Relaxed structures from a DFT study of the reaction N (adatom) + Ge (top layer) → N (top layer) + Ge (adatom) (an adatom's exchange into the top layer) on clean Ge(001)-2×1

They can include metastable forms and reference structures, such as a clean host or a free molecule. Learned potentials proposed many of the starting structures, and made any amorphous part.

A slab (Ge112H32N, net moment 1 μB), relaxed in r2SCAN+rVV10 with the first 64 atoms held:
145
Lattice="16.001 0 0 0 16.001 0 0 0 22.5" pbc="T T F"
H 2 0.829 6
H 6 0.829 6
H 10.001 0.829 6
H 14.001 0.829 6
H 2 3.171 6
H 6 3.171 6
H 10.001 3.171 6
H 14.001 3.171 6
H 2 4.829 6
H 6 4.829 6
H 10.001 4.829 6
H 14.001 4.829 6
H 2 7.171 6
H 6 7.171 6
H 10.001 7.171 6
H 14.001 7.171 6
H 2 8.83 6
H 6 8.83 6
H 10.001 8.83 6
H 14.001 8.83 6
H 2 11.172 6
H 6 11.172 6
H 10.001 11.172 6
H 14.001 11.172 6
H 2 12.83 6
H 6 12.83 6
H 10.001 12.83 6
H 14.001 12.83 6
H 2 15.172 6
H 6 15.172 6
H 10.001 15.172 6
H 14.001 15.172 6
Ge 2 2 7
Ge 6 2 7
Ge 10.001 2 7
Ge 14.001 2 7
Ge 2 6 7
Ge 6 6 7
Ge 10.001 6 7
Ge 14.001 6 7
Ge 2 10.001 7
Ge 6 10.001 7
Ge 10.001 10.001 7
Ge 14.001 10.001 7
Ge 2 14.001 7
Ge 6 14.001 7
Ge 10.001 14.001 7
Ge 14.001 14.001 7
Ge 0 2 8.414
Ge 4 2 8.414
Ge 8.001 2 8.414
Ge 12.001 2 8.414
Ge 0 6 8.414
Ge 4 6 8.414
Ge 8.001 6 8.414
Ge 12.001 6 8.414
Ge 0 10.001 8.414
Ge 4 10.001 8.414
Ge 8.001 10.001 8.414
Ge 12.001 10.001 8.414
Ge 0 14.001 8.414
Ge 4 14.001 8.414
Ge 8.001 14.001 8.414
Ge 12.001 14.001 8.414
Ge 4.062 0.001 9.821
Ge 7.993 0.001 9.827
Ge 15.985 -0.001 9.829
Ge 4.025 3.999 9.831
Ge 7.954 3.999 9.836
Ge 12.015 3.999 9.831
Ge 15.936 4.002 9.83
Ge 4.056 7.997 9.819
Ge 7.997 8.002 9.832
Ge 12.05 8.005 9.835
Ge 15.975 8.005 9.835
Ge 4.006 12 9.818
Ge 7.906 11.999 9.791
Ge 12.021 12.002 9.814
Ge 15.958 12 9.803
Ge 12.052 15.996 9.832
Ge 2.033 0.002 11.145
Ge 1.973 4.001 11.143
Ge 2.027 8.001 11.145
Ge 1.97 11.998 11.146
Ge 9.937 11.997 11.071
Ge 9.984 3.996 11.177
Ge 10.03 8.032 11.187
Ge 10.026 15.983 11.173
Ge 6.034 0.002 11.322
Ge 14.023 0.003 11.336
Ge 5.987 3.995 11.345
Ge 13.966 4.007 11.346
Ge 6.026 7.983 11.312
Ge 5.961 11.988 11.314
Ge 14.004 11.992 11.29
Ge 14.011 8.024 11.351
Ge 2.011 2.002 12.535
Ge 2.004 6 12.532
Ge 2.001 9.999 12.538
Ge 9.996 10.078 12.525
Ge 9.992 13.939 12.494
Ge 2.019 14.001 12.53
Ge 10.032 1.982 12.574
Ge 10.021 6.012 12.56
Ge 6.021 1.989 12.807
Ge 14 1.999 12.806
Ge 6.015 6.002 12.803
Ge 13.998 6.019 12.807
Ge 5.996 9.979 12.756
Ge 13.987 10.046 12.803
Ge 5.998 13.992 12.76
Ge 14.075 13.971 12.756
Ge 11.923 13.801 13.987
Ge 3.925 1.871 14.132
Ge 0.096 2.131 14.126
Ge 0.093 5.879 14.127
Ge 3.917 6.132 14.128
Ge 3.926 9.867 14.115
Ge 0.086 10.145 14.128
Ge 8.071 10.128 14.094
Ge 11.861 10.225 14.108
Ge 0.123 13.864 14.14
Ge 8.085 13.883 14.109
Ge 3.93 14.127 14.121
Ge 11.935 1.803 14.189
Ge 8.114 2.122 14.164
Ge 8.109 5.881 14.153
Ge 11.923 6.216 14.17
N 11.675 12.026 14.813
Ge 1.001 0.005 14.915
Ge 3.021 4.002 14.915
Ge 11.043 4.007 14.948
Ge 0.985 8.013 14.909
Ge 9.015 8.031 14.901
Ge 3.041 11.995 14.913
Ge 9.015 15.975 14.931
Ge 0.629 4.004 15.738
Ge 3.376 8.007 15.735
Ge 11.378 8.224 15.721
Ge 11.395 15.703 15.748
Ge 3.392 15.996 15.738
Ge 8.652 4.006 15.757
Ge 0.654 11.996 15.753
Ge 8.03 11.975 15.784
Ge 10.529 12.646 16.097
